Relaxed structures from a DFT study of these cases:
- atomic S on the Al/Ni-terminated NiAl(110) surface; 1.4 S atoms/nm²
- subsurface interstitial S under the Al/Ni-terminated NiAl(110) surface; 1.4 S atoms/nm²
- inward diffusion of S at the Al/Ni-terminated NiAl(110) surface; 1.4 S atoms/nm²
- outward diffusion of S at the Al/Ni-terminated NiAl(110) surface; 1.4 S atoms/nm²
- the transition state for diffusion of S into the Al/Ni-terminated NiAl(110) surface; 1.4 S atoms/nm²

They can include metastable forms, forms that only their symmetry keeps from distorting, and reference structures, such as a clean host or a free molecule. Many lattices were held, and may come from another functional. Learned potentials proposed many of the starting structures, and made any amorphous part.

A slab (36 Al, 36 Ni and 1 S atoms), relaxed in rev-vdW-DF2 with the first 24 atoms held:
73
Lattice="8.6358 0 0 -2.8786 8.1419 0 0 0 23.7" pbc="T T F"
Ni 0 0 5.5
Al 6.237 0.678 5.5
Ni 3.838 1.357 5.5
Al 1.439 2.035 5.5
Ni -0.96 2.714 5.5
Al 5.277 3.392 5.5
Ni 2.879 4.071 5.5
Al 0.48 4.75 5.5
Ni -1.919 5.428 5.5
Al 4.318 6.106 5.5
Ni 1.919 6.785 5.5
Al -0.48 7.463 5.5
Al 4.318 0 7.535
Ni 1.919 0.678 7.535
Al -0.48 1.357 7.535
Ni 5.757 2.035 7.535
Al 3.358 2.714 7.535
Ni 0.959 3.392 7.535
Al -1.439 4.071 7.535
Ni 4.798 4.75 7.535
Al 2.399 5.428 7.535
Ni 0 6.106 7.535
Al -2.399 6.785 7.535
Ni 3.838 7.463 7.535
Ni 8.629 0.001 9.561
Al 6.235 0.681 9.57
Ni 3.837 1.359 9.562
Al 1.439 2.036 9.568
Ni -0.957 2.712 9.561
Al 5.28 3.391 9.57
Ni 2.886 4.07 9.561
Al 0.483 4.745 9.568
Ni -1.917 5.428 9.567
Al 4.318 6.107 9.569
Ni 1.917 6.785 9.567
Al -0.483 7.468 9.568
Al 4.312 0.011 11.598
Ni 1.914 0.691 11.609
Al -0.478 1.359 11.612
Ni 5.757 2.035 11.614
Al 3.357 2.713 11.612
Ni 0.966 3.38 11.609
Al -1.433 4.06 11.598
Ni 4.797 4.743 11.605
Al 2.405 5.419 11.6
Ni 0 6.106 11.595
Al 6.232 6.795 11.6
Ni 3.84 7.47 11.604
Al 6.237 0.681 13.629
Al 5.279 3.39 13.629
Al 0.477 4.757 13.603
Ni 6.7 5.42 13.595
Al 4.319 6.107 13.631
Ni 1.937 6.793 13.595
Al -0.476 7.455 13.603
Ni 0.003 0.016 13.66
Ni 3.835 1.368 13.662
Al 1.441 2.035 13.687
Ni -0.954 2.702 13.663
Ni 2.878 4.056 13.659
Ni 0.001 6.107 15.535
Ni 1.995 0.478 15.627
Ni 5.758 2.037 15.569
Ni 0.891 3.594 15.627
Ni 4.77 4.726 15.563
Ni 3.869 7.487 15.563
Al 2.419 5.484 15.748
Al 6.22 6.73 15.747
Al -0.477 1.365 15.79
Al 3.356 2.706 15.789
Al 7.149 4.096 15.754
Al 1.491 8.118 15.755
S 1.435 2.033 17.162

A slab (36 Al, 36 Ni and 1 S atoms), relaxed in rev-vdW-DF2 with the first 24 atoms held:
73
Lattice="8.6358 0 0 -2.8786 8.1419 0 0 0 23.7" pbc="T T F"
Ni 0 0 5.5
Al 6.237 0.678 5.5
Ni 3.838 1.357 5.5
Al 1.439 2.035 5.5
Ni -0.96 2.714 5.5
Al 5.277 3.392 5.5
Ni 2.879 4.071 5.5
Al 0.48 4.75 5.5
Ni -1.919 5.428 5.5
Al 4.318 6.106 5.5
Ni 1.919 6.785 5.5
Al -0.48 7.463 5.5
Al 4.318 0 7.535
Ni 1.919 0.678 7.535
Al -0.48 1.357 7.535
Ni 5.757 2.035 7.535
Al 3.358 2.714 7.535
Ni 0.959 3.392 7.535
Al -1.439 4.071 7.535
Ni 4.798 4.75 7.535
Al 2.399 5.428 7.535
Ni 0 6.106 7.535
Al -2.399 6.785 7.535
Ni 3.838 7.463 7.535
Ni -0.017 0.055 9.517
Ni -0.932 2.717 9.546
Ni -1.885 5.382 9.534
Al -0.435 7.475 9.53
Al 6.228 0.685 9.604
Ni 3.846 1.366 9.575
Al 1.458 2.047 9.564
Al 5.287 3.38 9.597
Ni 2.897 4.094 9.589
Al 0.505 4.75 9.581
Al 4.321 6.109 9.574
Ni 1.938 6.763 9.607
Al -2.286 6.84 11.345
Al 4.298 0.021 11.596
Ni 1.905 0.686 11.608
Al 8.126 1.387 11.589
Al 3.363 2.694 11.604
Ni 0.975 3.365 11.597
Al -1.409 4.021 11.58
Ni 4.799 4.718 11.639
Ni -0.032 6.114 11.62
Ni 5.739 2.034 11.717
Al 2.36 5.419 11.708
Ni 3.829 7.48 11.665
S 5.139 6.341 13.202
Ni 2.737 3.777 13.619
Ni 1.535 6.926 13.601
Ni 8.343 0.249 13.726
Ni 3.621 1.286 13.683
Al 1.253 1.989 13.703
Ni 7.49 2.651 13.688
Al 0.491 4.704 13.719
Ni 6.781 5.061 13.679
Al -0.783 7.404 13.693
Al 5.973 0.63 13.873
Al 5.079 3.3 13.872
Al 3.38 5.839 14.432
Ni 1.599 0.568 15.64
Ni -0.296 5.995 15.636
Ni 0.68 3.318 15.694
Ni 5.448 1.937 15.849
Al 7.887 1.317 15.941
Al 3.031 2.583 15.9
Al 6.932 3.968 15.924
Al 5.94 6.678 15.934
Al 1.101 8.029 15.881
Ni 4.487 4.529 16.016
Ni 3.487 7.503 16.038
Al 1.915 5.277 16.51

A slab (36 Al, 36 Ni and 1 S atoms), relaxed in rev-vdW-DF2 with the first 24 atoms held:
73
Lattice="8.6358 0 0 -2.8786 8.1419 0 0 0 23.7" pbc="T T F"
Ni 0 0 5.5
Al 6.237 0.678 5.5
Ni 3.838 1.357 5.5
Al 1.439 2.035 5.5
Ni -0.96 2.714 5.5
Al 5.277 3.392 5.5
Ni 2.879 4.071 5.5
Al 0.48 4.75 5.5
Ni -1.919 5.428 5.5
Al 4.318 6.106 5.5
Ni 1.919 6.785 5.5
Al -0.48 7.463 5.5
Al 4.318 0 7.535
Ni 1.919 0.678 7.535
Al -0.48 1.357 7.535
Ni 5.757 2.035 7.535
Al 3.358 2.714 7.535
Ni 0.959 3.392 7.535
Al -1.439 4.071 7.535
Ni 4.798 4.75 7.535
Al 2.399 5.428 7.535
Ni 0 6.106 7.535
Al -2.399 6.785 7.535
Ni 3.838 7.463 7.535
Ni 2.869 4.101 9.517
Ni 1.92 6.776 9.543
Al 6.241 0.67 9.564
Ni 3.844 1.333 9.593
Al 1.432 2.036 9.56
Ni -0.953 2.718 9.569
Al 5.286 3.398 9.556
Al 0.474 4.756 9.588
Ni -1.922 5.436 9.581
Al 4.312 6.113 9.585
Al -0.481 7.45 9.56
Ni 5.748 8.134 9.567
Ni 1.865 0.627 11.538
Ni 5.833 2.049 11.546
Al 3.345 2.743 11.484
Al 8.152 1.346 11.611
Ni 0.963 3.367 11.63
Al -1.421 4.093 11.608
Ni 4.797 4.725 11.611
Al 2.395 5.411 11.593
Al 6.212 6.773 11.612
Al 1.448 8.134 11.613
Ni -0.004 6.154 11.658
Ni 3.805 7.488 11.663
Ni 7.592 2.71 13.641
Ni 2.864 4.063 13.617
Ni -1.905 5.471 13.647
Ni 1.944 6.669 13.596
Ni -2.844 8.098 13.64
Al 6.242 0.651 13.73
S 3.603 1.8 13.718
Al 1.258 2.026 13.691
Al 5.344 3.482 13.663
Al 0.458 4.728 13.699
Al 4.315 6.097 13.697
Al -0.453 7.462 13.724
Ni 4.229 0.355 15.17
Ni 4.793 4.702 15.639
Ni 1.773 0.654 15.724
Ni 5.842 2.181 15.696
Ni 0.95 3.339 15.655
Al 2.411 5.303 15.728
Ni 0.042 6.157 15.688
Ni 3.704 7.424 15.71
Al 8.103 1.324 15.82
Al -1.4 4.142 15.824
Al 6.164 6.765 15.802
Al 3.364 2.645 16.135
Al 1.593 7.427 17.135

A slab (36 Al, 36 Ni and 1 S atoms), relaxed in rev-vdW-DF2 with the first 24 atoms held:
73
Lattice="8.6358 0 0 -2.8786 8.1419 0 0 0 23.7" pbc="T T F"
Ni 0 0 5.5
Al 6.237 0.678 5.5
Ni 3.838 1.357 5.5
Al 1.439 2.035 5.5
Ni -0.96 2.714 5.5
Al 5.277 3.392 5.5
Ni 2.879 4.071 5.5
Al 0.48 4.75 5.5
Ni -1.919 5.428 5.5
Al 4.318 6.106 5.5
Ni 1.919 6.785 5.5
Al -0.48 7.463 5.5
Al 4.318 0 7.535
Ni 1.919 0.678 7.535
Al -0.48 1.357 7.535
Ni 5.757 2.035 7.535
Al 3.358 2.714 7.535
Ni 0.959 3.392 7.535
Al -1.439 4.071 7.535
Ni 4.798 4.75 7.535
Al 2.399 5.428 7.535
Ni 0 6.106 7.535
Al -2.399 6.785 7.535
Ni 3.838 7.463 7.535
Ni 3.812 1.433 9.447
Ni 2.904 3.995 9.447
Ni 1.919 6.785 9.513
Al 6.239 0.696 9.586
Al 1.415 2.024 9.634
Ni -0.96 2.714 9.612
Al 5.301 3.404 9.634
Al 0.478 4.732 9.586
Ni -1.903 5.43 9.61
Al 4.338 6.092 9.582
Al -0.5 7.477 9.582
Ni 5.741 8.14 9.611
Al 4.204 0.318 11.404
Al 2.514 5.11 11.405
Ni -0.043 6.106 11.606
Ni 3.882 7.463 11.606
Al 8.127 1.347 11.692
Al 3.359 2.714 11.702
Al -1.41 4.081 11.692
Al -2.399 6.785 11.688
Ni 1.868 0.69 11.759
Ni 5.784 2.083 11.759
Ni 0.933 3.345 11.759
Ni 4.849 4.738 11.76
S 1.919 6.786 12.64
Ni -1.885 5.438 13.731
Ni 5.724 8.132 13.731
Al 6.243 0.677 13.837
Ni 3.833 1.391 13.756
Al 1.432 2.025 13.788
Ni -0.958 2.715 13.77
Al 5.286 3.402 13.788
Ni 2.886 4.034 13.754
Al 0.476 4.754 13.837
Al 4.336 6.108 13.843
Al -0.5 7.463 13.842
Ni 1.917 6.793 14.672
Ni 1.908 0.688 15.74
Ni 5.765 2.051 15.731
Ni 0.953 3.378 15.729
Ni 4.812 4.74 15.739
Al -0.474 1.365 15.939
Al 3.359 2.715 15.906
Al 7.194 4.064 15.939
Ni -0.065 6.08 15.87
Ni 3.904 7.492 15.87
Al -2.398 6.785 15.956
Al 4.247 0.2 16.282
Al 2.472 5.233 16.271

A slab (36 Al, 36 Ni and 1 S atoms), relaxed in rev-vdW-DF2 with the first 24 atoms held:
73
Lattice="8.6358 0 0 -2.8786 8.1419 0 0 0 23.7" pbc="T T F"
Ni 0 0 5.5
Al 6.237 0.678 5.5
Ni 3.838 1.357 5.5
Al 1.439 2.035 5.5
Ni -0.96 2.714 5.5
Al 5.277 3.392 5.5
Ni 2.879 4.071 5.5
Al 0.48 4.75 5.5
Ni -1.919 5.428 5.5
Al 4.318 6.106 5.5
Ni 1.919 6.785 5.5
Al -0.48 7.463 5.5
Al 4.318 0 7.535
Ni 1.919 0.678 7.535
Al -0.48 1.357 7.535
Ni 5.757 2.035 7.535
Al 3.358 2.714 7.535
Ni 0.959 3.392 7.535
Al -1.439 4.071 7.535
Ni 4.798 4.75 7.535
Al 2.399 5.428 7.535
Ni 0 6.106 7.535
Al -2.399 6.785 7.535
Ni 3.838 7.463 7.535
Al 0.517 4.63 9.496
Al -0.518 7.582 9.496
Ni 8.607 0.021 9.568
Al 6.219 0.666 9.587
Ni 3.854 1.404 9.583
Al 1.439 2.035 9.625
Ni 7.66 2.667 9.583
Al 5.294 3.405 9.587
Ni 2.907 4.051 9.568
Ni 6.71 5.435 9.567
Al 4.318 6.106 9.591
Ni 1.925 6.777 9.567
Ni 0 6.106 11.119
Al 8.148 1.341 11.637
Ni 5.757 2.035 11.628
Al 3.365 2.73 11.636
Ni 4.844 4.769 11.642
Ni 3.79 7.444 11.642
Al 4.29 0.004 11.654
Ni 1.908 0.725 11.717
Ni 0.97 3.346 11.717
Al -1.413 4.067 11.654
Al 2.395 5.405 11.652
Al -2.396 6.808 11.651
S -0.003 6.105 13.167
Ni 8.57 0.028 13.656
Al 6.189 0.657 13.707
Ni 3.852 1.431 13.652
Ni 7.66 2.64 13.653
Al 5.322 3.414 13.707
Ni 2.942 4.043 13.655
Al 4.316 6.107 13.71
Al 1.438 2.035 13.831
Ni 6.664 5.448 13.936
Ni 1.967 6.764 13.936
Al 0.627 4.347 14.247
Al -0.628 7.866 14.245
Ni 5.756 2.035 15.639
Ni 4.805 4.767 15.672
Ni 3.828 7.446 15.672
Al 8.089 1.328 15.911
Al 3.422 2.743 15.911
Ni -0.001 6.107 15.934
Al 4.35 0.054 16.007
Al 7.161 4.017 16.006
Al 2.46 5.4 16.033
Al 6.173 6.814 16.031
Ni 1.87 0.83 16.167
Ni 1.005 3.24 16.168

A slab (36 Al, 36 Ni and 1 S atoms), relaxed in rev-vdW-DF2 with the first 24 atoms held:
73
Lattice="8.6358 0 0 -2.8786 8.1419 0 0 0 23.7" pbc="T T F"
Ni 0 0 5.5
Al 6.237 0.678 5.5
Ni 3.838 1.357 5.5
Al 1.439 2.035 5.5
Ni -0.96 2.714 5.5
Al 5.277 3.392 5.5
Ni 2.879 4.071 5.5
Al 0.48 4.75 5.5
Ni -1.919 5.428 5.5
Al 4.318 6.106 5.5
Ni 1.919 6.785 5.5
Al -0.48 7.463 5.5
Al 4.318 0 7.535
Ni 1.919 0.678 7.535
Al -0.48 1.357 7.535
Ni 5.757 2.035 7.535
Al 3.358 2.714 7.535
Ni 0.959 3.392 7.535
Al -1.439 4.071 7.535
Ni 4.798 4.75 7.535
Al 2.399 5.428 7.535
Ni 0 6.106 7.535
Al -2.399 6.785 7.535
Ni 3.838 7.463 7.535
Ni 0.005 0 9.56
Al 6.242 0.676 9.57
Ni 3.847 1.357 9.559
Al 1.444 2.033 9.566
Ni -0.956 2.714 9.566
Al 5.279 3.393 9.569
Ni 2.879 4.072 9.565
Al 0.479 4.754 9.566
Ni 6.711 5.43 9.558
Al 4.318 6.11 9.57
Ni 1.918 6.786 9.56
Al -0.478 7.464 9.568
Ni 1.928 0.667 11.606
Al -0.472 1.348 11.596
Ni 5.756 2.03 11.602
Al 3.366 2.708 11.597
Ni 0.962 3.393 11.593
Al -1.441 4.08 11.597
Ni 4.805 4.758 11.602
Al 2.397 5.438 11.595
Ni -0.003 6.12 11.607
Al -2.394 6.788 11.61
Ni 3.841 7.464 11.617
Al 1.441 8.141 11.609
Al 6.236 0.677 13.626
Al 1.439 2.044 13.598
Ni 7.661 2.706 13.596
Al 5.279 3.393 13.626
Ni 2.898 4.08 13.596
Al 0.485 4.742 13.597
Al 4.319 6.11 13.627
Ni 3.836 1.346 13.653
Ni -1.915 5.441 13.653
Ni 1.918 6.791 13.658
Al -0.478 7.465 13.682
Ni -2.875 8.135 13.66
Ni 0.96 3.392 15.529
Ni 1.853 0.879 15.62
Ni 5.73 2.013 15.56
Ni 4.827 4.77 15.559
Ni 0.078 5.909 15.62
Ni 3.838 7.466 15.568
Al 7.179 4.019 15.747
Al 8.108 1.381 15.758
Al 3.379 2.769 15.75
Al 2.451 5.405 15.759
Al -2.401 6.792 15.785
Al 1.436 8.134 15.784
S -0.495 7.457 17.154

A slab (36 Al, 36 Ni and 1 S atoms), relaxed in rev-vdW-DF2 with the first 24 atoms held:
73
Lattice="8.6358 0 0 -2.8786 8.1419 0 0 0 23.7" pbc="T T F"
Ni 0 0 5.5
Al 6.237 0.678 5.5
Ni 3.838 1.357 5.5
Al 1.439 2.035 5.5
Ni -0.96 2.714 5.5
Al 5.277 3.392 5.5
Ni 2.879 4.071 5.5
Al 0.48 4.75 5.5
Ni -1.919 5.428 5.5
Al 4.318 6.106 5.5
Ni 1.919 6.785 5.5
Al -0.48 7.463 5.5
Al 4.318 0 7.535
Ni 1.919 0.678 7.535
Al -0.48 1.357 7.535
Ni 5.757 2.035 7.535
Al 3.358 2.714 7.535
Ni 0.959 3.392 7.535
Al -1.439 4.071 7.535
Ni 4.798 4.75 7.535
Al 2.399 5.428 7.535
Ni 0 6.106 7.535
Al -2.399 6.785 7.535
Ni 3.838 7.463 7.535
Ni 0.001 -0.001 9.566
Al 6.237 0.678 9.568
Ni 3.837 1.357 9.565
Al 1.436 2.039 9.566
Ni 7.669 2.715 9.559
Al 5.275 3.395 9.569
Ni 2.875 4.072 9.56
Al 0.479 4.75 9.568
Ni -1.917 5.426 9.56
Al 4.32 6.104 9.569
Ni 1.926 6.783 9.558
Al -0.477 7.459 9.567
Ni 1.919 0.679 11.592
Al 8.151 1.365 11.596
Ni 5.761 2.042 11.6
Al 3.354 2.724 11.595
Ni 0.954 3.405 11.607
Al -1.437 4.073 11.61
Ni 4.798 4.75 11.613
Al 2.397 5.426 11.61
Ni 0.006 6.094 11.608
Al -2.394 6.776 11.594
Ni 3.834 7.456 11.6
Al 1.444 8.134 11.596
Al 6.235 0.678 13.624
Ni 3.854 1.365 13.595
Al 1.442 2.028 13.597
Al 5.278 3.395 13.623
Al 4.317 6.104 13.623
Al -0.484 7.472 13.597
Ni 5.74 8.134 13.596
Ni -0.957 2.724 13.653
Ni 2.876 4.077 13.657
Al 0.479 4.749 13.682
Ni -1.917 5.423 13.657
Ni 1.915 6.773 13.653
Ni 1.917 0.678 15.53
Ni 5.784 2.057 15.557
Ni 1.028 3.186 15.622
Ni 4.797 4.747 15.564
Ni -0.08 6.31 15.621
Ni 3.808 7.442 15.555
Al 4.336 0.053 15.749
Al 8.133 1.302 15.752
Al 3.406 2.691 15.757
Al -1.438 4.078 15.779
Al 2.399 5.422 15.779
Al 6.183 6.807 15.759
S 0.492 4.756 17.147

A slab (36 Al, 36 Ni and 1 S atoms), relaxed in rev-vdW-DF2 with the first 24 atoms held:
73
Lattice="8.6358 0 0 -2.8786 8.1419 0 0 0 23.7" pbc="T T F"
Ni 0 0 5.5
Al 6.237 0.678 5.5
Ni 3.838 1.357 5.5
Al 1.439 2.035 5.5
Ni -0.96 2.714 5.5
Al 5.277 3.392 5.5
Ni 2.879 4.071 5.5
Al 0.48 4.75 5.5
Ni -1.919 5.428 5.5
Al 4.318 6.106 5.5
Ni 1.919 6.785 5.5
Al -0.48 7.463 5.5
Al 4.318 0 7.535
Ni 1.919 0.678 7.535
Al -0.48 1.357 7.535
Ni 5.757 2.035 7.535
Al 3.358 2.714 7.535
Ni 0.959 3.392 7.535
Al -1.439 4.071 7.535
Ni 4.798 4.75 7.535
Al 2.399 5.428 7.535
Ni 0 6.106 7.535
Al -2.399 6.785 7.535
Ni 3.838 7.463 7.535
Al 6.235 0.68 9.563
Ni 3.835 1.353 9.571
Al 1.439 2.035 9.568
Ni -0.963 2.723 9.558
Al 5.271 3.393 9.572
Ni 2.867 4.073 9.561
Al 0.477 4.754 9.567
Ni 6.711 5.425 9.559
Al 4.316 6.101 9.568
Ni 1.921 6.783 9.565
Al -0.478 7.459 9.567
Ni 5.754 8.132 9.563
Ni 1.935 0.669 11.598
Al -0.474 1.362 11.577
Ni 5.753 2.032 11.602
Al 3.357 2.718 11.606
Ni 0.956 3.41 11.595
Al -1.44 4.078 11.603
Ni 4.798 4.752 11.614
Al 2.405 5.432 11.612
Ni 0.014 6.107 11.61
Al -2.387 6.778 11.602
Ni 3.85 7.467 11.59
Al 1.445 8.137 11.612
Ni 0.016 0.022 13.584
Al 6.243 0.679 13.621
Al 1.44 2.04 13.591
Ni -0.955 2.701 13.604
Al 5.277 3.39 13.622
Al 0.485 4.753 13.645
Al 4.329 6.112 13.631
Al -0.471 7.46 13.647
Ni 3.829 1.349 13.65
Ni 2.87 4.075 13.654
Ni -1.89 5.434 13.663
Ni 1.933 6.788 13.676
Ni 1.876 0.726 15.523
Ni 0.957 3.332 15.526
Ni 3.846 7.483 15.525
Ni 5.74 2.035 15.552
Ni 4.8 4.727 15.558
Ni -0.135 6.052 15.614
Al 7.162 4.017 15.749
Al 6.179 6.799 15.733
Al 4.321 0.04 15.8
Al 8.13 1.352 15.771
Al 3.352 2.712 15.793
Al 2.443 5.402 15.8
S 1.164 6.512 17.386

A slab (36 Al, 36 Ni and 1 S atoms), relaxed in rev-vdW-DF2 with the first 24 atoms held:
73
Lattice="8.6358 0 0 -2.8786 8.1419 0 0 0 23.7" pbc="T T F"
Ni 0 0 5.5
Al 6.237 0.678 5.5
Ni 3.838 1.357 5.5
Al 1.439 2.035 5.5
Ni -0.96 2.714 5.5
Al 5.277 3.392 5.5
Ni 2.879 4.071 5.5
Al 0.48 4.75 5.5
Ni -1.919 5.428 5.5
Al 4.318 6.106 5.5
Ni 1.919 6.785 5.5
Al -0.48 7.463 5.5
Al 4.318 0 7.535
Ni 1.919 0.678 7.535
Al -0.48 1.357 7.535
Ni 5.757 2.035 7.535
Al 3.358 2.714 7.535
Ni 0.959 3.392 7.535
Al -1.439 4.071 7.535
Ni 4.798 4.75 7.535
Al 2.399 5.428 7.535
Ni 0 6.106 7.535
Al -2.399 6.785 7.535
Ni 3.838 7.463 7.535
Ni -0.966 2.746 9.516
Ni -1.915 5.419 9.544
Al 6.232 0.679 9.56
Ni 3.849 1.361 9.568
Al 1.451 2.042 9.555
Al 5.274 3.4 9.588
Ni 2.878 4.079 9.581
Al 0.477 4.757 9.585
Al 4.319 6.093 9.56
Ni 1.912 6.778 9.567
Al -0.473 7.456 9.564
Ni -2.87 8.117 9.593
Ni 2.004 0.695 11.547
Al -0.487 1.391 11.478
Ni 3.793 7.412 11.54
Ni 5.768 2.011 11.63
Al 3.386 2.737 11.608
Ni 0.968 3.37 11.612
Al 7.201 4.056 11.594
Al 2.381 5.417 11.613
Al -2.383 6.777 11.613
Al 1.445 8.132 11.613
Ni 4.802 4.798 11.659
Ni -0.028 6.134 11.665
Ni 3.77 1.355 13.64
Ni -0.956 2.706 13.615
Ni 2.909 4.114 13.648
Ni 6.756 5.314 13.599
Ni 1.967 6.742 13.642
S 8.422 0.445 13.703
Al 6.073 0.668 13.692
Al 1.523 2.127 13.667
Al 5.272 3.37 13.7
Al 0.492 4.741 13.697
Al 4.357 6.105 13.728
Al -0.46 7.437 13.732
Ni -2.478 7.151 15.167
Ni 0.976 3.347 15.639
Ni 2.025 0.825 15.701
Ni 5.768 1.979 15.656
Al 7.231 3.941 15.728
Ni 4.863 4.801 15.69
Ni -0.111 6.067 15.708
Ni 3.71 7.443 15.724
Al 3.419 2.787 15.824
Al 2.347 5.409 15.801
Al 1.405 8.109 15.822
Al -0.455 1.29 16.127
Al 6.427 6.068 17.121

A slab (36 Al, 36 Ni and 1 S atoms), relaxed in rev-vdW-DF2 with the first 24 atoms held:
73
Lattice="8.6358 0 0 -2.8786 8.1419 0 0 0 23.7" pbc="T T F"
Ni 0 0 5.5
Al 6.237 0.678 5.5
Ni 3.838 1.357 5.5
Al 1.439 2.035 5.5
Ni -0.96 2.714 5.5
Al 5.277 3.392 5.5
Ni 2.879 4.071 5.5
Al 0.48 4.75 5.5
Ni -1.919 5.428 5.5
Al 4.318 6.106 5.5
Ni 1.919 6.785 5.5
Al -0.48 7.463 5.5
Al 4.318 0 7.535
Ni 1.919 0.678 7.535
Al -0.48 1.357 7.535
Ni 5.757 2.035 7.535
Al 3.358 2.714 7.535
Ni 0.959 3.392 7.535
Al -1.439 4.071 7.535
Ni 4.798 4.75 7.535
Al 2.399 5.428 7.535
Ni 0 6.106 7.535
Al -2.399 6.785 7.535
Ni 3.838 7.463 7.535
Ni 7.679 2.7 9.547
Ni 6.71 5.438 9.54
Ni 0 -0.001 9.589
Al 6.237 0.673 9.557
Ni 3.829 1.352 9.58
Al 1.441 2.04 9.562
Al 5.276 3.395 9.571
Ni 2.882 4.078 9.582
Al 0.477 4.747 9.571
Al 4.317 6.104 9.563
Ni 1.924 6.781 9.585
Al -0.481 7.459 9.558
Ni 1.962 0.688 11.579
Al -0.469 1.33 11.626
Ni 5.795 2.012 11.582
Al 3.372 2.73 11.599
Ni 0.941 3.372 11.61
Al 7.195 4.056 11.553
Ni 4.799 4.789 11.63
Al 2.38 5.417 11.618
Ni -0.041 6.112 11.609
Al 6.224 6.817 11.619
Ni 3.795 7.435 11.591
Al 1.435 8.135 11.605
Ni 6.729 5.332 13.518
Al 6.198 0.725 13.617
Ni 3.771 1.343 13.61
Al 1.434 2.079 13.629
Ni -0.979 2.779 13.608
Al 5.26 3.351 13.602
Ni 2.894 4.085 13.647
Al 0.501 4.772 13.632
Al 4.37 6.113 13.706
Ni 2.007 6.814 13.65
Al -0.476 7.433 13.663
S -0.018 0.067 14.525
Ni 1.856 0.743 15.623
Ni 5.728 2.064 15.578
Ni 0.937 3.429 15.583
Ni 4.737 4.586 15.604
Ni 0.096 6.118 15.576
Al -1.468 4.194 15.732
Al 2.396 5.446 15.741
Ni -2.306 6.536 15.695
Ni 3.823 7.662 15.701
Al 4.284 0.042 15.781
Al 3.299 2.679 15.802
Al -0.59 1.671 16.216
Al 4.712 6.168 17.345

A slab (36 Al, 36 Ni and 1 S atoms), relaxed in rev-vdW-DF2 with the first 24 atoms held:
73
Lattice="8.6358 0 0 -2.8786 8.1419 0 0 0 23.7" pbc="T T F"
Ni 0 0 5.5
Al 6.237 0.678 5.5
Ni 3.838 1.357 5.5
Al 1.439 2.035 5.5
Ni -0.96 2.714 5.5
Al 5.277 3.392 5.5
Ni 2.879 4.071 5.5
Al 0.48 4.75 5.5
Ni -1.919 5.428 5.5
Al 4.318 6.106 5.5
Ni 1.919 6.785 5.5
Al -0.48 7.463 5.5
Al 4.318 0 7.535
Ni 1.919 0.678 7.535
Al -0.48 1.357 7.535
Ni 5.757 2.035 7.535
Al 3.358 2.714 7.535
Ni 0.959 3.392 7.535
Al -1.439 4.071 7.535
Ni 4.798 4.75 7.535
Al 2.399 5.428 7.535
Ni 0 6.106 7.535
Al -2.399 6.785 7.535
Ni 3.838 7.463 7.535
Ni 8.631 0.005 9.574
Al 6.237 0.679 9.563
Ni 3.826 1.357 9.571
Al 1.435 2.039 9.561
Ni 7.676 2.699 9.571
Al 5.277 3.395 9.571
Ni 2.874 4.071 9.567
Al 0.473 4.745 9.568
Ni 6.709 5.43 9.557
Al 4.317 6.1 9.561
Ni 1.93 6.779 9.575
Al -0.479 7.459 9.55
Al 4.337 0.005 11.586
Ni 1.956 0.679 11.567
Ni 5.79 2.042 11.589
Al 3.369 2.722 11.595
Ni 0.932 3.373 11.601
Al -1.446 4.089 11.605
Ni 4.809 4.781 11.623
Al 2.372 5.404 11.603
Ni -0.04 6.118 11.588
Al -2.409 6.816 11.609
Ni 3.811 7.431 11.592
Al 8.167 1.318 11.653
Al 6.268 0.694 13.615
Ni 3.819 1.353 13.612
Al 1.405 1.998 13.61
Ni -0.98 2.771 13.634
Al 5.274 3.37 13.621
Ni 2.879 4.015 13.644
Al 0.496 4.756 13.614
Al 4.263 6.045 13.631
Ni 1.988 6.811 13.644
Al -0.377 7.467 13.586
Ni 6.709 5.447 13.686
S -2.633 7.478 14.788
Ni 5.758 2.007 15.545
Ni 0.946 3.349 15.532
Ni 1.892 0.645 15.585
Ni 4.745 4.604 15.636
Ni 0.094 6.097 15.55
Al 2.362 5.368 15.717
Ni 3.853 7.486 15.667
Al 3.32 2.635 15.778
Al -1.43 4.073 15.809
Al 1.449 8.137 15.779
Al 8.097 1.496 15.885
Ni -2.166 6.28 16.413
Al 4.427 6.047 17.52
